Relaxed structures: MoSeTe on Bi2Te2S

In the stack, the two sheets are strained by up to about 3% to share a cell.

The stack (Bi18Mo13S9Se13Te31), relaxed in r2SCAN+rVV10:
84
Lattice="12.5376 0 0 -6.2688 10.8579 0 0 0 28.3047" pbc="T T F"
Te 0 0 6.95
Te 4.178 0.001 6.95
Te 8.357 0 6.951
Te -2.089 3.617 6.951
Te 2.09 3.619 6.95
Te 6.269 3.62 6.952
Te -4.178 7.239 6.95
Te 0 7.238 6.951
Te 4.18 7.24 6.95
Bi 0 2.414 8.755
Bi 4.177 2.412 8.755
Bi 8.36 2.412 8.754
Bi -2.089 6.034 8.756
Bi 2.088 6.032 8.757
Bi 6.267 6.033 8.755
Bi -4.179 9.652 8.754
Bi 0.002 9.65 8.756
Bi 4.18 9.65 8.755
S 2.094 1.204 10.525
S 6.267 1.204 10.531
S 10.449 1.211 10.525
S 0.005 4.826 10.517
S 4.182 4.829 10.528
S 8.357 4.824 10.533
S -2.092 8.437 10.522
S 2.084 8.447 10.515
S 6.265 8.448 10.525
Bi 4.177 0 12.291
Bi -2.086 3.622 12.284
Bi 2.082 3.62 12.29
Bi 6.265 3.62 12.28
Bi -4.176 7.246 12.289
Bi 0.003 7.241 12.289
Bi 4.177 7.236 12.289
Bi -6.268 10.855 12.295
Bi 2.094 10.85 12.285
Te 0.007 2.419 14.106
Te 4.173 2.4 14.096
Te 8.367 2.414 14.082
Te -2.09 6.045 14.1
Te 2.085 6.031 14.109
Te 6.253 6.036 14.093
Te 0.008 9.642 14.103
Te -4.182 9.651 14.111
Te 4.184 9.651 14.106
Te 0.307 7.408 17.849
Te 2.239 0.733 17.857
Te 11.389 1.554 17.866
Te 8.017 2.398 17.897
Te 4.659 3.245 17.881
Te 1.277 4.066 17.854
Te -2.103 4.887 17.873
Te 7.075 5.732 17.884
Te 3.696 6.577 17.857
Te -3.062 8.239 17.858
Te 6.1 9.076 17.856
Te 2.71 9.918 17.863
Te -0.662 10.763 17.87
Mo 0.31 0.169 19.691
Mo 9.47 1 19.709
Mo 6.09 1.842 19.716
Mo 2.721 2.679 19.696
Mo -0.65 3.505 19.697
Mo 8.512 4.345 19.719
Mo 5.136 5.189 19.707
Mo 1.758 6.018 19.685
Mo -1.616 6.848 19.692
Mo 7.547 7.689 19.698
Mo 4.168 8.525 19.69
Mo 0.786 9.356 19.693
Mo -2.587 10.192 19.693
Se 2.237 0.727 21.283
Se 11.405 1.558 21.288
Se 8.024 2.393 21.303
Se 4.643 3.24 21.295
Se 1.277 4.072 21.282
Se -2.09 4.903 21.292
Se 7.064 5.746 21.299
Se 3.681 6.58 21.282
Se 0.311 7.406 21.278
Se -3.061 8.242 21.283
Se 6.096 9.081 21.281
Se 2.718 9.906 21.287
Se -0.661 10.743 21.29
